Relaxed crystal structures

Nb2WMn (Fm-3m), relaxed in revTPSS:
{"group": "Fm-3m", "cell": {"a": 6.269}, "sites": [["Mn", "4a", 0, 0, 0], ["Nb", "8c", 0.25, 0.25, 0.25], ["W", "4b", 0.5, 0.5, 0.5]]}

WCrTc2 (Fm-3m), relaxed in r2SCAN:
{"group": "Fm-3m", "cell": {"a": 6.135}, "sites": [["Cr", "4a", 0, 0, 0], ["Tc", "8c", 0.25, 0.25, 0.25], ["W", "4b", 0.5, 0.5, 0.5]]}
